Relaxed surfaces of RhGa3 (Cmcm)

Miller indices refer to the conventional cell with roughly a = 3.2 Å, b = 9.1 Å, c = 8.4 Å. A slab's termination, or an adsorbate's site, needn't be the most stable one. Unless it was free, the lattice is the bulk crystal's, which may come from another functional.

A (111) slab (24 Ga and 8 Rh atoms), relaxed in r2SCAN:
32
Lattice="4.8252 0 0 1.1062 8.9367 0 0 0 25.3186" pbc="T T F"
Ga 1.191 3.162 7.244
Ga 3.454 0.941 7.66
Ga 3.185 7.359 7.824
Rh 1.046 0.876 8.28
Rh 1.93 5.223 8.437
Ga 5.607 7.551 8.521
Ga 4.325 4.899 8.909
Ga 2.313 2.979 9.568
Ga 4.604 2.105 10.05
Ga 2.281 0.036 10.353
Ga 2.104 6.3 10.649
Rh 5.784 8.649 10.991
Rh 0.81 4.18 11.199
Ga 4.46 6.53 11.692
Ga 3.183 3.809 12.125
Ga 0.885 1.869 12.431
Ga 3.235 0.722 12.887
Ga 2.043 7.719 13.194
Ga 0.765 4.998 13.626
Rh 4.415 7.347 14.12
Rh 4.267 2.878 14.327
Ga 3.122 5.228 14.67
Ga 1.839 2.555 14.965
Ga 4.341 0.486 15.268
Ga 2.913 8.549 15.751
Ga 0.901 6.629 16.41
Ga 4.444 3.977 16.797
Rh 3.296 6.305 16.882
Rh 3.074 1.715 17.039
Ga 2.041 4.168 17.494
Ga 0.665 1.65 17.658
Ga 4.035 8.366 18.075

A (110) slab (24 Ga and 8 Rh atoms), relaxed in r2SCAN:
32
Lattice="4.8252 0 0 0 8.3912 0 0 0 26.921" pbc="T T F"
Ga 3.473 2.098 7.376
Rh 1.08 2.098 8.165
Ga 2.093 4.44 8.446
Ga 2.093 8.146 8.446
Ga 4.515 0.179 9.102
Ga 4.515 4.017 9.102
Rh 0.86 6.293 9.666
Ga 2.361 2.098 10.295
Ga 3.225 6.293 10.338
Rh 4.74 2.098 10.962
Ga 1.016 4.467 11.461
Ga 1.016 8.12 11.461
Ga 3.353 0.429 12.35
Ga 3.353 3.766 12.35
Rh 4.469 6.293 12.567
Ga 0.976 2.098 13.392
Ga 2.037 6.293 13.529
Rh 3.37 2.098 14.354
Ga 4.486 4.625 14.571
Ga 4.486 7.962 14.571
Ga 1.998 0.271 15.46
Ga 1.998 3.925 15.46
Rh 3.098 6.293 15.959
Ga 4.613 2.098 16.583
Ga 0.652 6.293 16.626
Rh 2.153 2.098 17.255
Ga 3.324 4.374 17.819
Ga 3.324 8.212 17.819
Ga 0.92 0.245 18.475
Ga 0.92 3.951 18.475
Rh 1.934 6.293 18.756
Ga 4.365 6.293 19.545

A (112) slab (30 Ga and 10 Rh atoms), relaxed in r2SCAN:
40
Lattice="4.8252 0 0 2.2124 10.4029 0 0 0 25.4212" pbc="T T F"
Rh 1.813 3.779 7.383
Ga 3.031 5.942 7.37
Ga 2.166 1.353 7.562
Ga 4.225 3.231 7.564
Ga 4.388 8.453 7.819
Ga 4.351 0.073 7.923
Ga 5.427 5.897 8.113
Rh 1.982 8.064 8.463
Rh 0.634 1.827 9.579
Ga 2.008 4.04 9.764
Ga 3.133 9.766 10.133
Ga 3.322 6.757 10.199
Ga 3.036 1.394 10.333
Ga 5.447 8.775 10.481
Ga 4.337 4.028 10.712
Rh 5.719 6.214 10.75
Ga 0.885 2.206 12.148
Rh 4.334 0.066 12.165
Ga 2.205 4.881 12.563
Ga 2.004 7.947 12.593
Ga 4.327 6.907 12.828
Ga 4.127 9.974 12.858
Ga 3.235 2.245 13.274
Rh 4.611 4.385 13.256
Ga 4.607 0.424 14.709
Rh 5.438 8.64 14.671
Ga 5.711 6.08 14.941
Ga 1.083 3.057 15.089
Ga 3.01 8.097 15.222
Ga 3.199 5.088 15.288
Ga 2.112 0.411 15.657
Rh 3.486 2.625 15.842
Rh 4.35 6.791 16.958
Ga 5.73 8.958 17.308
Ga 4.594 4.379 17.498
Ga 1.944 6.401 17.602
Ga 4.72 1.221 17.857
Ga 1.954 3.099 17.859
Rh 2.307 0.673 18.038
Ga 3.3 8.912 18.051

A (011) slab (24 Ga and 8 Rh atoms), relaxed in r2SCAN:
32
Lattice="3.2673 0 0 0 12.364 0 0 0 27.5942" pbc="T T F"
Ga 0 5.612 8.147
Ga 0 8.189 8.295
Ga 0 11.723 8.798
Ga 0 1.897 8.924
Rh 1.634 3.847 9.034
Rh 1.634 9.836 9.316
Ga 1.634 7.176 10.348
Ga 0 4.778 10.726
Ga 1.634 11.712 11.072
Ga 0 9.274 11.21
Ga 1.634 2.481 11.278
Rh 0 0.805 12.313
Rh 0 6.846 12.3
Ga 1.634 4.888 12.85
Ga 0 10.674 13.358
Ga 1.634 8.281 13.647
Ga 0 2.697 13.947
Ga 1.634 0.304 14.237
Ga 0 6.09 14.744
Rh 1.634 4.131 15.294
Rh 1.634 10.173 15.281
Ga 0 8.497 16.316
Ga 1.634 1.704 16.384
Ga 0 11.63 16.523
Ga 1.634 6.2 16.869
Ga 0 3.801 17.246
Rh 0 1.142 18.279
Rh 0 7.131 18.56
Ga 1.634 9.081 18.671
Ga 1.634 11.619 18.797
Ga 1.634 2.788 19.299
Ga 1.634 5.365 19.448

A (113) slab (30 Ga and 10 Rh atoms), relaxed in r2SCAN:
40
Lattice="4.8252 0 0 -1.5066 12.4691 0 0 0 23.841" pbc="T T F"
Ga 3.614 8.994 7.199
Ga 1.847 11.272 7.527
Ga -0.347 6.71 7.593
Ga 3.409 2.35 7.777
Ga 0.77 1.067 7.863
Rh 3.039 4.762 7.993
Rh -0.549 11.133 8.122
Ga 0.602 4.188 8.262
Ga 2.005 6.872 8.865
Ga 0.758 9.284 9.242
Rh 1.85 2.563 9.775
Rh 3.155 8.907 9.838
Ga 2.001 0.046 10.123
Ga 2.811 11.423 10.17
Ga 3.182 4.65 10.395
Ga 4.264 1.872 10.533
Ga -0.308 7.15 10.99
Ga 0.697 4.47 11.473
Rh 2.069 6.632 11.558
Ga 1.705 9.148 11.903
Ga -0.599 10.067 11.938
Rh 0.544 0.114 12.283
Ga 1.916 2.275 12.368
Ga 1.414 12.065 12.851
Ga 3.175 4.874 13.308
Ga 4.256 2.096 13.446
Ga 0.612 6.7 13.718
Ga 3.121 7.792 13.671
Rh 2.777 10.308 14.003
Rh 0.763 4.183 14.066
Ga 0.348 9.931 14.599
Ga -0.899 12.343 14.976
Ga 2.011 2.558 15.579
Rh 1.655 8.082 15.719
Rh 4.399 1.984 15.848
Ga 1.843 5.679 15.978
Ga 4.029 4.396 16.064
Ga 2.96 0.036 16.248
Ga -0.741 7.943 16.314
Ga 2.317 10.221 16.642

A (131) slab (30 Ga and 10 Rh atoms), relaxed in r2SCAN:
40
Lattice="6.6809 0 0 2.3969 8.68 0 0 0 24.5213" pbc="T T F"
Ga 2.605 4.447 7.336
Ga 4.884 5.703 7.65
Ga 2.481 7.24 7.945
Ga 6.567 7.899 7.962
Rh 5.887 0.976 8.104
Ga 1.657 1.077 8.186
Rh 7.324 5.542 8.293
Ga 4.104 2.724 8.521
Ga 6.681 3.245 8.874
Ga 4.198 7.361 9.893
Rh 3.448 0.639 9.966
Ga 2.316 4.826 10.079
Rh 4.939 4.849 10.076
Ga 6.71 6.666 10.415
Ga 5.939 0.519 10.46
Ga 1.562 2.208 10.854
Ga 4.126 2.786 11.337
Ga 6.381 4.174 12.036
Rh 3.505 8.641 11.975
Ga 4.045 5.954 12.184
Ga 8.297 6.862 12.337
Rh 2.157 4.175 12.546
Ga 5.962 8.642 12.485
Ga 5.819 1.35 13.184
Ga 1.703 1.928 13.667
Ga 4.007 3.617 14.062
Ga 5.633 6.15 14.106
Ga 3.345 7.99 14.443
Rh 7.403 7.967 14.445
Rh 6.497 3.497 14.556
Ga 8.144 5.455 14.629
Ga 3.265 0.891 15.648
Ga 5.842 1.411 16.001
Rh 5.019 7.274 16.228
Ga 1.607 3.059 16.335
Rh 4.059 3.16 16.417
Ga 5.775 4.917 16.559
Ga 3.18 5.576 16.577
Ga 7.459 7.113 16.871
Ga 3.056 8.369 17.185
